Relaxed structures: C2/m SrBi2O4(100) on F-43m SiC(110)

1 cell of SrBi2O4(100) on 2 of SiC(110), with [010] along [001]; the film is strained by +1.9% and +0.3% in the plane and −0.6% along its normal. The learned potential PET-MAD placed the film on the substrate, for up to three pairs of terminations. DFT then relaxed up to 6 Å on each side of the interface, with the rest of the substrate held and the rest of the film rigid, and the same atoms of each slab alone.

The interface (8 Bi, 24 C, 16 O, 24 Si and 4 Sr atoms), relaxed in r2SCAN+rVV10:
76
Lattice="0 4.3503 0 -6.1523 0 0 0 0 50.4" pbc="T T F"
C -3.079 1.129 7.5
C -0.002 1.129 7.5
Si -4.618 1.952 7.737
Si -1.542 1.952 7.737
Si -3.077 0.003 8.969
Si -0.001 0.003 8.969
C -4.616 3.291 9.007
C -1.54 3.291 9.007
C -3.078 1.085 10.551
C -0.002 1.085 10.551
Si -4.616 2.173 10.577
Si -1.539 2.173 10.577
Si -3.077 0.003 12.092
Si -0.001 0.003 12.092
C -4.616 3.267 12.096
C -1.54 3.267 12.096
C -3.076 1.088 13.63
C 0 1.088 13.63
Si -4.614 2.175 13.63
Si -1.538 2.175 13.63
Si -3.076 0 15.168
Si 0 0 15.168
C -4.614 3.263 15.168
C -1.538 3.263 15.168
C -3.076 1.088 16.706
C 0 1.088 16.706
Si -4.614 2.175 16.706
Si -1.538 2.175 16.706
Si -3.076 0 18.244
Si 0 0 18.244
C -4.614 3.263 18.244
C -1.538 3.263 18.244
C -3.077 1.086 19.784
C -0.001 1.093 19.783
Si -4.611 2.178 19.787
Si -1.544 2.177 19.787
Si -3.084 0.005 21.329
C -4.614 3.252 21.326
C -1.543 3.266 21.329
Si -6.15 4.339 21.302
C -3.076 1.086 22.873
C -0.014 1.114 22.859
Si -4.604 2.176 22.914
Si -1.563 2.168 22.871
Si -6.122 4.156 24.14
C -4.622 3.282 24.39
C -1.54 3.294 24.405
Si -3.115 4.317 24.404
O -3.086 0.866 25.759
Bi -1.28 1.934 26.367
Bi -4.485 3.937 27.493
O -2.577 2.895 27.652
O -5.973 2.519 28.273
O -3.928 0.017 29.412
Sr -1.559 4.085 29.79
Sr -4.696 2.081 30.431
O -2.216 2.015 30.978
O -5.794 4.218 31.506
Bi -2.272 2.018 33.003
O -4.435 2.035 33.141
O -2.95 4.2 33.13
Bi -5.08 4.217 33.419
Bi -1.886 4.203 36.301
O -2.533 2.031 36.578
O -4.018 4.218 36.587
Bi -4.696 2.056 36.713
O -1.175 4.204 38.213
O -4.641 2.049 38.728
Sr -2.237 2.038 39.383
Sr -5.441 4.218 39.845
O -3.025 4.216 40.513
O -0.357 2.041 40.994
Bi -3.026 4.218 42.524
O -3.699 2.043 42.591
O -5.182 4.218 42.611
Bi -5.818 2.042 42.897

The strained slab of C2/m SrBi2O4(100) alone (8 Bi, 16 O and 4 Sr atoms), relaxed in r2SCAN+rVV10:
28
Lattice="0 4.3503 0 -6.1523 0 0 0 0 30.24" pbc="T T F"
Bi -1.215 2.012 7.071
O -3.32 2.013 7.415
O -1.835 4.188 7.383
Bi -3.995 4.188 7.48
O -0.48 2.013 8.956
O -3.983 4.189 9.485
Sr -1.559 4.186 10.125
Sr -4.764 2.015 10.608
O -2.352 2.009 11.252
O -5.831 4.2 11.764
Bi -2.309 1.999 13.261
O -4.473 2.016 13.399
O -2.987 4.182 13.389
Bi -5.118 4.199 13.677
Bi -1.924 4.185 16.559
O -2.57 2.012 16.836
O -4.055 4.199 16.846
Bi -4.733 2.038 16.971
O -1.212 4.186 18.471
O -4.678 2.031 18.986
Sr -2.275 2.02 19.641
Sr -5.478 4.2 20.103
O -3.062 4.197 20.772
O -0.395 2.023 21.253
O -3.736 2.025 22.85
Bi -3.063 4.2 22.783
O -5.22 4.2 22.869
Bi -5.856 2.024 23.156
